Relaxed surfaces of LuGaZnO4 (P4122)

Miller indices refer to the conventional cell with roughly a = 6.2 Å, c = 8.7 Å. A slab's termination, or an adsorbate's site, needn't be the most stable one. Unless it was free, the lattice is the bulk crystal's, which may come from another functional.

A (110) slab (12 Ga, 12 Lu, 48 O and 12 Zn atoms), relaxed in r2SCAN:
84
Lattice="8.6446 0 0 0 8.7329 0 0 0 28.3303" pbc="T T F"
Zn 7.564 0 8.432
O 2.071 0.92 8.576
O 4.413 7.813 8.576
Lu 4.165 1.227 8.654
O 6.433 1.333 8.73
O 8.397 3.36 8.75
O 6.732 5.373 8.75
O 0.05 7.4 8.73
Lu 2.319 7.506 8.654
O 4.689 3.29 8.843
O 1.795 5.443 8.843
Ga 6.539 3.494 8.979
Ga 8.589 5.239 8.979
Zn 1.048 2.19 9.667
Zn 5.435 6.543 9.667
O 4.25 1.299 10.796
O 2.339 3.379 10.763
Ga 4.324 3.392 10.752
Ga 2.16 5.341 10.752
O 4.145 5.354 10.763
O 2.233 7.434 10.796
O 6.332 3.362 10.912
O 0.152 5.371 10.912
Lu 6.425 1.185 11.041
Lu 0.059 7.548 11.041
O 8.628 1.024 11.065
O 6.5 7.709 11.065
Zn 3.242 0 11.969
Zn 7.564 4.366 12.108
Lu 2.148 3.177 12.93
O 4.344 3.341 12.861
O 2.14 5.392 12.861
Lu 4.335 5.556 12.93
O 1.975 1.004 13.166
O 6.65 0.972 13.174
Ga 8.635 1.023 13.167
O 8.609 3.043 13.183
O 6.52 5.69 13.183
O 4.508 7.729 13.166
Ga 6.494 7.71 13.167
O 8.478 7.761 13.174
Zn 5.403 2.225 14.165
Zn 1.081 6.508 14.165
O 2.197 3.043 15.148
O 4.286 5.69 15.148
O 0.186 1.004 15.164
Ga 2.171 1.023 15.164
O 4.155 0.972 15.157
Ga 4.312 7.71 15.164
O 6.297 7.729 15.164
O 2.328 7.761 15.157
Lu 0.013 3.177 15.4
Lu 6.471 5.556 15.4
O 6.462 3.341 15.469
O 0.022 5.392 15.469
Zn 3.242 4.366 16.223
Zn 7.564 0 16.361
O 2.178 1.024 17.265
Lu 4.381 1.185 17.289
Lu 2.102 7.548 17.289
O 4.306 7.709 17.265
O 4.474 3.362 17.419
O 2.01 5.371 17.419
O 6.556 1.299 17.534
O 8.573 7.434 17.534
Ga 6.482 3.392 17.579
O 8.467 3.379 17.567
Ga 0.001 5.341 17.579
O 6.661 5.354 17.567
Zn 1.113 2.19 18.664
Zn 5.371 6.543 18.664
Ga 4.266 3.494 19.351
Ga 2.217 5.239 19.351
O 6.117 3.29 19.488
O 0.366 5.443 19.488
O 4.373 1.333 19.601
O 2.409 3.36 19.581
O 4.074 5.373 19.581
O 2.111 7.4 19.601
Lu 6.641 1.227 19.676
Lu 8.487 7.506 19.676
O 0.091 0.92 19.754
O 6.393 7.813 19.754
Zn 3.242 0 19.898

A (110) slab (12 Ga, 12 Lu, 48 O and 12 Zn atoms), relaxed in r2SCAN with the first 28 atoms held:
84
Lattice="8.6446 0 0 0 8.7329 0 0 0 27.4574" pbc="T T F"
Zn 7.564 0 11.995
Zn 3.242 4.366 11.986
O 2.125 1.027 12.877
O 4.359 7.706 12.877
Lu 4.322 1.187 12.988
Lu 2.161 7.546 12.988
O 6.52 1.297 13.147
O 8.608 7.436 13.147
O 4.499 3.354 13.196
Ga 6.483 3.355 13.163
O 8.468 3.388 13.162
O 6.66 5.345 13.162
Ga 0 5.378 13.163
O 1.985 5.379 13.196
Zn 1.081 2.179 14.174
Zn 5.403 6.554 14.174
O 4.286 1.297 15.201
O 2.338 3.388 15.187
Ga 4.322 3.355 15.185
O 6.307 3.354 15.152
O 4.146 5.345 15.187
O 0.176 5.379 15.152
Ga 2.161 5.378 15.185
O 2.198 7.436 15.201
Lu 6.483 1.187 15.361
Lu 0 7.546 15.361
O 0.037 1.027 15.471
O 6.447 7.706 15.471
Zn 3.242 0 7.859
Zn 7.564 4.366 8.472
Lu 2.277 3.193 8.645
O 4.381 3.412 8.554
O 2.102 5.321 8.554
Lu 4.206 5.54 8.645
O 6.691 0.975 8.693
O 0.041 2.979 8.68
O 6.442 5.754 8.68
O 8.437 7.758 8.693
O 1.872 1.034 8.767
O 4.612 7.699 8.767
Ga 8.567 0.906 8.913
Ga 6.562 7.827 8.913
Zn 5.429 2.16 9.685
Zn 1.055 6.573 9.685
O 0.176 1.012 10.812
O 4.141 0.97 10.753
O 2.217 3.057 10.765
O 4.267 5.676 10.765
O 6.307 7.72 10.812
O 2.343 7.763 10.753
Ga 2.161 0.999 10.865
O 6.504 3.365 10.95
O 8.624 5.368 10.95
Ga 4.322 7.734 10.865
Lu 0.042 3.175 11.075
Lu 6.441 5.558 11.075
Zn 3.242 0 16.347
Zn 7.564 4.366 16.478
O 4.349 3.334 17.203
O 2.135 5.398 17.203
O 1.98 1.017 17.409
Lu 2.168 3.203 17.441
Lu 4.315 5.53 17.441
O 4.503 7.716 17.409
O 6.66 0.991 17.502
O 8.602 3.075 17.541
O 6.526 5.658 17.541
O 8.468 7.742 17.502
Ga 8.639 0.986 17.586
Ga 6.489 7.747 17.586
Zn 5.378 2.159 18.703
Zn 1.105 6.574 18.703
Ga 2.215 0.93 19.378
Ga 4.268 7.803 19.378
O 4.118 0.945 19.546
O 0.275 1.04 19.482
O 6.209 7.693 19.482
O 2.366 7.788 19.546
O 2.067 2.853 19.551
O 4.417 5.88 19.551
Lu 8.569 3.17 19.718
O 6.456 3.42 19.71
O 0.028 5.313 19.71
Lu 6.559 5.563 19.718

A (001) slab (16 Ga, 16 Lu, 64 O and 16 Zn atoms), relaxed in r2SCAN:
112
Lattice="8.7329 0 0 0 8.7329 0 0 0 32.5292" pbc="T T F"
O 5.321 0.903 8.518
Zn 5.193 7.232 8.479
O 1.571 0.926 8.642
O 5.776 5.409 8.636
O 0.932 5.466 8.574
Lu 5.567 3.082 8.667
O 7.599 7.431 8.72
Lu 1.077 7.57 8.661
O 3.45 3.058 8.843
O 3.384 7.743 8.839
Ga 3.428 1.114 8.893
Ga 7.808 5.445 8.94
O 7.638 3.537 8.96
Zn 2.16 4.345 9.618
Zn 6.643 0.075 9.873
Lu 1.192 1.242 10.746
O 3.363 0.919 10.814
O 7.738 1.311 10.847
O 5.633 3.236 10.829
O 3.304 5.662 10.842
O 1.241 7.707 10.803
Ga 7.735 3.368 10.86
Lu 5.483 5.406 10.912
O 7.662 5.386 10.859
Ga 3.294 7.666 10.853
O 0.98 3.376 11.035
O 5.348 7.633 10.96
Zn 4.355 2.161 11.991
Zn 0.01 6.576 11.983
O 7.745 3.331 12.846
O 3.389 7.697 12.836
Lu 7.601 1.17 13.048
O 1.061 1.282 13.008
Ga 1.027 3.338 13.002
O 3.081 3.338 13.007
Lu 3.152 5.547 13.044
Ga 5.385 7.697 12.985
O 7.422 7.701 12.998
O 5.378 5.627 13.067
O 5.411 0.944 13.185
O 1.002 5.332 13.217
Zn 6.553 4.339 14.111
Zn 2.18 8.731 14.081
O 1.008 3.362 14.999
O 5.368 7.73 14.991
O 5.392 3.041 15.139
O 1.014 7.427 15.132
Ga 5.376 0.986 15.164
O 7.444 1.003 15.233
Lu 3.174 3.17 15.205
Ga 0.996 5.352 15.191
O 3.056 5.38 15.238
Lu 7.526 7.518 15.196
O 3.393 0.996 15.351
O 7.749 5.352 15.373
Zn 0.003 2.164 16.272
Zn 4.363 6.53 16.257
O 5.35 0.986 17.156
O 0.974 5.363 17.178
O 1.311 1.013 17.292
Ga 3.37 0.985 17.338
Lu 5.573 3.151 17.333
O 5.655 5.369 17.297
Lu 1.193 7.536 17.324
O 3.352 3.06 17.397
Ga 7.723 5.352 17.365
O 7.707 7.408 17.39
O 7.731 3.363 17.538
O 3.358 7.729 17.53
Zn 2.186 4.365 18.448
Zn 6.546 8.706 18.419
O 3.365 0.966 19.313
O 7.689 5.31 19.345
Lu 1.214 1.181 19.485
O 7.721 1.261 19.462
O 5.678 3.335 19.532
Ga 7.714 3.33 19.544
Lu 5.498 5.536 19.481
O 3.305 5.649 19.522
O 1.285 7.705 19.522
Ga 3.34 7.704 19.527
O 0.978 3.331 19.693
O 5.355 7.698 19.683
Zn 4.357 2.209 20.546
Zn 0.012 6.527 20.539
O 3.387 7.742 21.494
Lu 7.616 1.039 21.617
O 7.751 3.267 21.569
O 5.437 1.02 21.67
O 1.063 1.295 21.687
Ga 1.073 3.3 21.676
O 3.125 3.341 21.726
O 1.003 5.285 21.715
O 5.362 5.678 21.682
O 7.467 7.603 21.701
Ga 5.364 7.734 21.669
Lu 3.174 5.608 21.783
Zn 6.457 4.441 22.656
Zn 2.206 8.712 22.911
Ga 5.292 1.078 23.59
Ga 0.939 5.481 23.636
O 5.461 7.903 23.569
O 0.983 3.377 23.69
O 0.916 7.424 23.687
O 5.5 3.065 23.809
O 7.323 1.042 23.893
Lu 3.289 3.203 23.869
O 2.795 5.292 23.888
Lu 7.532 7.449 23.862
O 3.435 1.099 23.955
O 7.778 5.27 24.011
Zn 7.906 2.865 24.051

A (100) slab (8 Ga, 8 Lu, 32 O and 8 Zn atoms), relaxed in r2SCAN:
56
Lattice="6.1751 0 0 0 8.6446 0 0 0 27.5901" pbc="T T F"
O 1.495 2.854 7.014
Ga 2.938 3.606 7.604
O 4.267 2.419 7.977
Lu 0.209 2.299 8.556
O 3.195 4.916 8.804
O 6.155 0.14 9.07
O 0.025 4.341 9.21
O 3.088 8.487 9.246
Ga 3.514 1.573 9.464
Zn 1.516 5.347 9.575
Zn 4.749 7.646 9.552
O 1.862 2.212 10.223
Lu 4.579 4.299 10.526
Lu 1.409 0.03 10.617
O 4.768 2.115 10.682
O 1.602 6.539 11.018
O 4.596 6.453 11.019
Zn 1.566 3.272 12.205
Zn 4.618 1.019 12.333
O 5.994 4.264 12.311
O 3.133 4.51 12.299
O 0.167 0 12.443
Ga 3.106 6.522 12.356
O 3.018 8.487 12.353
Lu 0.009 6.428 12.554
O 1.713 1.985 13.744
O 4.432 2.336 13.794
Ga 4.461 4.302 13.768
O 4.462 6.307 13.846
O 1.743 6.658 13.796
Ga 1.714 8.625 13.822
Lu 6.166 2.105 15.037
O 6.008 4.323 15.147
Ga 3.07 2.2 15.234
O 3.157 4.165 15.237
O 3.042 0.187 15.291
Zn 1.557 5.341 15.257
O 0.181 8.587 15.28
Zn 4.609 7.594 15.385
O 1.579 2.131 16.571
O 4.573 2.217 16.572
O 1.407 6.438 16.908
Lu 4.767 4.353 16.973
Lu 1.596 8.622 17.064
O 4.313 6.535 17.367
Zn 4.659 1.025 18.015
Zn 1.426 3.323 18.038
Ga 2.661 5.895 18.126
O 3.088 4.164 18.345
O 6.15 0.019 18.38
O 0.02 4.462 18.52
O 2.98 0.594 18.786
Lu 5.966 6.622 19.034
O 1.908 6.742 19.613
Ga 3.237 7.928 19.986
O 4.68 7.177 20.576

A (210) slab (16 Ga, 16 Lu, 64 O and 16 Zn atoms), relaxed in r2SCAN with the first 42 atoms held:
112
Lattice="8.6446 0 0 0 13.8079 0 0 0 25.8546" pbc="T T F"
O 2.198 9.491 11.079
O 6.66 2.629 11.244
Zn 7.564 6.212 11.209
Zn 1.081 13.113 11.203
Ga 0 2.66 11.256
O 1.985 2.651 11.287
Lu 0 9.545 11.265
O 6.447 9.662 11.42
O 4.359 4.959 11.721
Lu 2.161 4.773 11.775
O 8.608 4.618 11.891
O 4.286 11.952 11.899
Lu 6.483 11.797 12.015
O 0.037 11.611 12.069
O 2.125 6.908 12.37
O 2.338 0.133 12.546
Ga 4.322 0.102 12.535
O 6.307 0.111 12.503
Lu 4.322 7.024 12.525
Zn 5.403 3.456 12.587
Zn 3.242 10.357 12.581
O 6.52 7.078 12.711
O 0.176 2.032 13.143
Ga 2.161 2.02 13.174
O 4.146 1.988 13.165
O 4.499 9.014 13.409
Ga 6.483 9.026 13.378
O 8.468 9.058 13.387
O 2.198 3.968 13.84
Zn 7.564 0.689 13.97
Lu 0 4.022 14.026
Zn 1.081 7.59 13.965
Ga 0 10.945 14.017
O 1.985 10.935 14.049
O 6.66 10.914 14.005
O 6.447 4.139 14.181
Lu 2.161 13.057 14.537
O 4.359 13.243 14.482
O 4.286 6.429 14.66
O 8.608 12.902 14.653
O 0.037 6.088 14.831
Lu 6.483 6.274 14.777
O 3.258 11.993 7.619
O 0.153 13.094 7.719
O 5.005 5.503 7.837
O 8.317 6.345 7.797
Ga 1.967 13.14 8.065
Ga 6.486 6.444 8.209
O 2.156 1.121 8.43
Lu 8.632 1.334 8.459
O 1.819 8.223 8.532
O 6.694 8.245 8.508
Ga 8.588 8.127 8.597
O 6.524 1.424 8.726
Zn 0.679 5.094 8.807
Zn 7.899 11.835 8.829
Lu 2.377 10.263 8.87
O 0.046 10.137 9.108
O 8.57 3.385 9.221
Lu 6.198 3.478 9.184
O 4.39 10.339 9.415
O 4.157 3.545 9.459
Ga 4.203 5.458 9.584
Lu 4.355 12.397 9.577
Zn 3.215 1.946 9.831
O 2.246 5.669 9.769
O 2.079 12.306 9.832
O 6.431 5.532 9.898
Zn 5.441 8.871 9.861
O 6.534 12.595 9.957
O 4.146 7.352 10.325
Ga 2.193 7.598 10.339
Ga 6.458 0.766 10.543
O 0.161 7.533 10.461
O 4.501 0.607 10.646
O 8.506 0.8 10.563
Lu 4.454 1.501 15.174
Ga 4.291 8.37 15.24
O 2.188 1.371 15.255
Zn 3.156 4.913 15.329
O 6.319 8.379 15.297
Zn 5.459 11.832 15.288
O 2.317 8.412 15.395
O 6.599 1.571 15.588
O 4.224 10.343 15.85
Ga 2.227 10.343 16.007
O 0.24 10.35 15.975
O 4.416 3.533 16.156
Ga 6.412 3.643 16.348
O 8.411 3.676 16.317
Ga 0.16 5.597 16.669
Zn 7.759 8.964 16.685
Lu 8.502 12.349 16.722
O 2.084 12.358 16.659
Zn 0.965 2.214 16.772
O 2.03 5.501 16.844
O 6.719 5.53 16.879
O 6.384 12.415 17.01
O 4.365 7.828 17.243
O 4.38 0.759 17.31
O 0.037 7.337 17.426
Lu 2.183 7.617 17.379
Zn 2.483 0.261 17.488
O 0.065 0.536 17.514
Lu 6.555 0.77 17.54
Zn 6.205 7.203 17.715
Ga 4.092 2.625 17.806
Lu 4.658 9.925 17.836
O 2.512 9.721 17.872
O 5.94 2.823 18.113
O 2.369 2.198 18.182
O 6.536 9.044 18.224
